Relaxed structures: amorphous Fe74Sc14Si12

A learned potential made each cell by melting and quenching, and DFT then relaxed it at 0 K.

A cell of the glass, with its volume free (Fe74Sc14Si12), relaxed in r2SCAN:
100
Lattice="11.0408 0 0 0 11.0408 0 0 0 11.0408" pbc="T T T"
Fe 4.89 1.814 0.231
Fe 5.308 4.134 0.176
Fe 10.905 6.575 0.283
Fe 9.992 8.918 0.424
Fe 0.928 10.562 0.485
Fe 2.155 1.677 0.566
Fe 3.506 5.775 0.55
Fe 6.099 6.738 0.688
Fe 5.285 9.949 0.764
Si 7.408 4.775 0.997
Fe 10.715 1.7 1.31
Sc 0.978 4.308 1.27
Fe 1.855 7.576 1.272
Fe 7.405 8.85 1.445
Fe 9.326 3.549 1.506
Fe 2.941 9.89 1.72
Fe 4.389 7.697 1.817
Fe 6.78 0.27 1.893
Fe 9.323 5.909 1.864
Fe 3.447 3.3 2.026
Fe 9.514 10.705 2.004
Fe 4.155 0.778 2.381
Fe 5.387 5.269 2.44
Sc 6.024 2.751 2.567
Fe 9.575 8.229 2.721
Fe 0.72 9.405 2.741
Fe 3 5.8 2.817
Fe 0.587 6.307 2.977
Sc 1.251 1.209 3.187
Fe 5.244 9.393 3.236
Fe 7.253 7.255 3.272
Fe 7.84 4.669 3.444
Fe 10.371 4.012 3.566
Fe 2.757 8.164 3.552
Fe 7.807 9.966 3.62
Sc 8.762 1.768 3.78
Fe 1.783 3.943 3.958
Si 9.44 6.228 4.219
Fe 3.117 10.505 4.236
Fe 5.074 6.721 4.27
Si 4.101 4.278 4.384
Fe 10.312 10.356 4.502
Fe 3.368 1.976 4.644
Fe 0.249 7.8 4.715
Sc 5.786 0.547 4.75
Fe 6.34 3.754 5.018
Fe 2.666 6.365 5.136
Fe 8.853 8.404 5.097
Fe 0.333 5.216 5.369
Si 4.243 8.61 5.428
Fe 6.555 8.775 5.439
Fe 7.371 6.353 5.712
Fe 8.891 4.316 5.813
Fe 1.281 0.054 5.887
Fe 2.018 8.855 5.86
Fe 8.324 10.795 5.858
Sc 10.961 2.55 6.224
Fe 7.589 2.091 6.422
Fe 4.835 5.483 6.375
Fe 9.797 6.7 6.493
Fe 4.853 2.68 6.647
Fe 2.494 4.387 6.572
Fe 10.718 8.922 6.755
Si 2.521 1.911 6.864
Fe 1.14 6.767 6.998
Si 10.247 0.079 7.099
Fe 6.748 4.281 7.271
Sc 3.771 10.65 7.289
Si 6.527 0.075 7.373
Fe 3.565 7.244 7.502
Fe 5.442 8.796 7.674
Sc 8.148 8.754 7.799
Fe 10.831 4.771 7.868
Fe 6.346 6.666 7.944
Fe 8.545 5.722 8.114
Fe 1.639 8.769 8.156
Si 8.668 3.288 8.307
Fe 4.479 4.307 8.532
Fe 8.534 0.761 8.565
Fe 6.278 2.255 8.645
Fe 1.852 3.315 8.586
Fe 10.468 7.184 8.814
Sc 1.3 0.376 8.884
Fe 3.784 1.885 9.008
Fe 10.232 9.661 9.103
Sc 1.892 5.899 9.418
Fe 6.947 4.707 9.635
Fe 5.774 11.006 9.595
Fe 4.866 6.303 9.672
Sc 10.775 2.725 9.936
Fe 6.153 8.528 9.98
Sc 3.57 8.506 10.174
Fe 9.41 4.843 10.347
Si 0.902 8.444 10.286
Sc 8.296 7.132 10.466
Fe 7.861 10.134 10.498
Si 3.485 0.051 10.614
Si 3.093 3.609 10.592
Si 9.857 0.282 10.683
Sc 7.728 2.11 10.921

A cell of the glass, with its volume free (Fe74Sc14Si12), relaxed in r2SCAN:
100
Lattice="11.0143 0 0 0 11.0143 0 0 0 11.0143" pbc="T T T"
Fe 1.639 5.221 0.029
Fe 6.743 7.157 0.212
Fe 0.283 9.975 0.218
Sc 10.096 4.001 0.43
Fe 9.217 6.37 0.465
Fe 4.588 8.268 0.547
Fe 9.044 8.671 0.847
Fe 0.49 7.448 0.85
Fe 8.905 0.046 1.026
Fe 1.448 2.835 0.978
Sc 6.897 4.412 1.186
Fe 2.365 9.171 1.166
Fe 3.965 2.167 1.289
Fe 2.879 6.75 1.422
Si 3.427 4.446 1.506
Fe 4.235 10.69 1.588
Fe 8.735 2.338 1.729
Fe 1.916 0.629 1.787
Si 10.727 1.097 2.008
Sc 6.463 1.146 2.118
Fe 6.247 8.973 2.072
Fe 5.174 6.35 2.252
Fe 0.915 5.183 2.404
Fe 7.737 7.031 2.368
Fe 0.034 9.667 2.482
Fe 10.144 7.327 2.822
Fe 9.149 5.056 2.868
Fe 2.449 2.964 3.168
Fe 10.69 3.199 3.248
Fe 1.51 7.635 3.16
Fe 4.052 8.257 3.23
Fe 5.039 3.696 3.275
Si 2.326 9.958 3.323
Sc 8.423 9.694 3.447
Fe 7.657 3.198 3.618
Fe 3.795 1.06 3.663
Fe 2.937 5.478 3.748
Si 6.799 5.427 3.873
Fe 9.276 1.404 3.963
Fe 5.448 10.289 4.035
Fe 0.685 0.58 4.201
Fe 6.36 7.832 4.307
Si 5.986 1.819 4.702
Fe 8.697 6.854 4.681
Fe 0.388 6.029 4.862
Fe 1.244 3.724 5.005
Sc 10.998 8.743 5.145
Fe 4.787 5.957 5.203
Fe 2.658 7.524 5.269
Fe 3.929 3.23 5.372
Sc 9.255 4.255 5.503
Fe 2.732 10.166 5.47
Fe 6.395 3.987 5.681
Si 2.276 1.49 5.827
Si 9.449 0.003 5.898
Fe 8.089 8.789 5.901
Fe 6.947 10.895 5.988
Fe 4.509 0.542 6.054
Fe 8.18 2.034 6.163
Fe 10.864 2.134 6.201
Fe 2.575 5.325 6.215
Sc 4.923 8.894 6.353
Fe 0.735 10.828 6.634
Fe 5.962 2.036 7.128
Fe 0.316 4.585 7.183
Sc 6.623 6.555 7.166
Si 1.98 8.801 7.169
Fe 2.226 3.31 7.339
Fe 0.994 6.831 7.335
Sc 9.491 6.698 7.36
Fe 3.715 6.884 7.596
Fe 9.828 9.415 7.607
Sc 4.701 4.332 7.785
Si 7.406 3.724 7.901
Fe 7.264 9.212 8.02
Fe 3.108 10.558 7.986
Fe 3.797 1.765 8.103
Fe 10.026 0.983 8.154
Fe 7.708 0.669 8.295
Fe 1.351 1.422 8.311
Fe 5.46 10.869 8.274
Fe 9.621 3.413 8.506
Si 2.227 5.274 8.743
Fe 0.774 10.2 8.954
Fe 5.234 8.273 9.103
Fe 0.803 3.395 9.501
Fe 10.875 5.81 9.519
Fe 8.251 7.738 9.534
Fe 8.008 5.287 9.636
Si 10.557 8.167 9.699
Sc 2.325 7.922 9.798
Fe 9.295 10.266 9.772
Sc 5.67 2.046 10.019
Fe 3.145 3.249 10.063
Si 4.106 10.217 10.207
Fe 8.471 1.85 10.294
Sc 4.578 5.804 10.363
Fe 2.377 0.786 10.471
Fe 10.856 1.34 10.528
Sc 6.791 10.033 10.641

A cell of the glass, with its volume free (Fe74Sc14Si12), relaxed in r2SCAN:
100
Lattice="11.0264 0 0 0 11.0264 0 0 0 11.0264" pbc="T T T"
Si 4.626 1.262 0.02
Sc 3.706 9.464 0.012
Fe 9.24 1.843 0.105
Fe 10.14 4.047 0.079
Sc 0.212 10.595 0.235
Fe 3.477 6.345 0.333
Fe 1.654 4.148 0.413
Sc 10.909 6.697 0.431
Fe 5.837 7.548 0.571
Fe 8.449 8.326 0.59
Fe 3.938 3.703 0.769
Si 8.448 10.653 0.785
Fe 2.385 1.342 0.945
Sc 7.966 5.733 1.014
Fe 6.452 3.253 1.168
Fe 6.58 0.785 1.526
Si 0.198 2.418 1.544
Fe 1.868 7.814 1.521
Fe 6.537 9.395 1.754
Fe 5.286 5.609 1.88
Si 2.107 10.142 2.101
Fe 9.031 3.548 2.29
Fe 9.419 1.055 2.401
Fe 4.493 1.747 2.352
Fe 0.318 4.764 2.494
Fe 2.752 5.45 2.471
Fe 4.488 10.502 2.47
Sc 10.346 9.142 2.601
Sc 4.056 7.98 2.777
Fe 2.277 2.872 2.88
Fe 0.623 0.638 3.185
Fe 6.714 7.314 3.159
Fe 4.687 3.765 3.272
Fe 8.078 10.367 3.346
Fe 7.021 4.72 3.381
Si 0.919 6.904 3.537
Sc 9.15 6.418 3.648
Sc 7.126 2.027 3.785
Fe 10.817 2.967 3.916
Fe 2.832 0.502 4.023
Si 4.949 5.798 4.174
Fe 1.679 9.122 4.182
Si 5.975 9.464 4.178
Fe 5.109 0.483 4.544
Fe 2.365 4.548 4.72
Fe 9.717 0.894 4.754
Fe 8.818 3.965 4.869
Fe 2.875 6.972 5.012
Fe 3.988 2.566 5.121
Si 1.56 2.15 5.246
Fe 5.262 7.648 5.424
Fe 7.664 8.332 5.365
Fe 3.652 9.579 5.456
Fe 7.116 5.96 5.563
Sc 10.223 9.04 5.637
Fe 7.651 10.803 5.655
Fe 6.262 3.775 5.76
Sc 10.99 5.536 5.842
Fe 1.168 10.861 5.877
Fe 8.213 2.121 6.305
Fe 10.558 2.826 6.415
Fe 4.357 5.279 6.405
Si 5.829 1.411 6.483
Fe 1.743 8.393 6.618
Fe 3.278 0.941 6.801
Fe 5.658 9.953 6.849
Fe 2.311 3.589 7.026
Fe 9.812 0.414 7.112
Fe 2.162 6.007 7.183
Fe 8.751 6.925 7.187
Fe 8.618 4.415 7.3
Fe 3.994 7.674 7.386
Fe 6.422 7.595 7.529
Fe 4.543 3.152 7.573
Fe 8.384 9.309 7.601
Fe 1.031 1.598 7.876
Fe 11.022 7.191 7.948
Fe 7.436 0.46 7.993
Si 3.446 9.866 8.027
Fe 6.881 2.79 8.111
Fe 6.256 5.19 8.131
Sc 0.543 9.957 8.365
Fe 4.965 0.818 8.706
Fe 9.377 2.339 8.704
Sc 0.529 4.391 8.78
Fe 3.632 5.025 9.062
Fe 9.408 5.772 9.29
Sc 2.096 7.511 9.395
Fe 2.89 2.712 9.506
Si 4.931 7.191 9.471
Si 9.547 8.346 9.5
Fe 9.183 10.9 9.483
Fe 2.604 0.436 9.607
Fe 7.43 6.977 9.687
Fe 5.359 3.192 9.842
Sc 6.574 9.645 9.787
Fe 7.855 3.971 10.002
Fe 7.068 1.408 10.225
Fe 0.59 2.036 10.218
Fe 5.735 5.29 10.617

A cell of the glass, with its volume free (Fe74Sc14Si12), relaxed in r2SCAN:
100
Lattice="11.016 0 0 0 11.016 0 0 0 11.016" pbc="T T T"
Si 5.347 5.723 0.182
Si 5.686 1.17 0.332
Fe 10.07 1.78 0.3
Sc 7.65 3.868 0.381
Sc 1.241 0.061 0.641
Fe 7.922 6.648 0.637
Si 3.201 2.251 0.824
Fe 9.352 10.776 0.934
Fe 3.935 10.961 1.437
Fe 0.952 2.753 1.459
Fe 4.942 3.815 1.464
Si 3.025 8.786 1.64
Sc 5.688 8.101 1.685
Fe 7.808 1.533 1.842
Fe 1.42 7.013 1.929
Si 8.395 8.785 1.851
Fe 6.434 10.631 1.964
Fe 3.752 6.263 2.141
Si 0.184 4.923 2.196
Fe 9.585 3.014 2.287
Fe 10.031 7.072 2.28
Fe 10.744 9.442 2.347
Fe 6.274 5.561 2.403
Fe 2.675 3.97 2.639
Fe 8.691 5.096 2.631
Fe 10.808 0.927 2.756
Fe 4.765 2.023 2.897
Fe 2.325 1.491 2.982
Fe 6.937 3.382 3.228
Fe 1.886 10.178 3.323
Fe 8.695 10.736 3.251
Fe 4.451 9.866 3.513
Si 7.687 7.029 3.555
Fe 4.574 4.734 3.859
Fe 6.924 9.283 3.926
Fe 3.12 7.792 4.048
Fe 1.738 5.688 4.071
Fe 0.708 8.109 4.118
Fe 6.495 0.772 4.182
Fe 9.3 8.591 4.158
Fe 8.725 1.735 4.29
Sc 0.165 3.162 4.425
Fe 5.453 7.447 4.558
Si 3.812 0.78 4.745
Fe 10.739 10.503 4.717
Fe 6.629 5.412 5.042
Sc 9.909 5.969 5.005
Fe 2.865 3.158 5.091
Fe 1.419 1.107 5.219
Fe 5.334 2.884 5.18
Fe 7.88 3.507 5.604
Fe 8.396 10.519 5.78
Fe 7.829 7.924 6.037
Sc 2.08 9.753 6.001
Sc 5.565 9.985 6.059
Sc 3.741 5.842 6.175
Fe 1.387 7.151 6.227
Fe 10.428 8.547 6.266
Fe 1.219 4.737 6.424
Si 9.313 1.819 6.611
Fe 6.656 1.533 6.651
Fe 9.929 4.031 6.995
Fe 7.988 5.449 7.094
Fe 10.696 11.012 7.142
Fe 5.694 4.211 7.192
Sc 3.671 1.55 7.328
Fe 0.868 2.307 7.311
Fe 6.038 6.921 7.317
Fe 10.629 6.399 7.702
Fe 9.106 9.411 8.005
Fe 2.826 4.014 8.145
Fe 8.142 0.458 8.175
Fe 7.658 3.069 8.245
Sc 3.837 8.513 8.229
Fe 6.614 9.198 8.199
Fe 1.959 6.35 8.486
Fe 0.588 8.798 8.514
Si 1.575 0.108 8.628
Si 0.507 4.327 8.797
Fe 5.809 0.464 8.881
Fe 4.349 5.814 8.911
Fe 9.95 2.32 8.98
Sc 8.479 7.288 8.996
Fe 9.161 4.767 9.209
Fe 6.726 5.296 9.205
Fe 10.207 10.889 9.623
Sc 4.969 3.167 9.663
Fe 1.601 2.35 9.806
Fe 5.895 7.587 9.85
Fe 3.503 0.699 9.994
Fe 2.446 9.444 10.132
Fe 7.893 1.407 10.29
Si 1.252 7.467 10.486
Fe 4.855 9.753 10.54
Sc 7.528 9.76 10.497
Fe 3.589 7.382 10.797
Fe 10.627 3.912 10.993
Sc 2.357 4.886 10.98
Fe 10.337 6.22 11.013
Fe 10.219 8.668 10.962
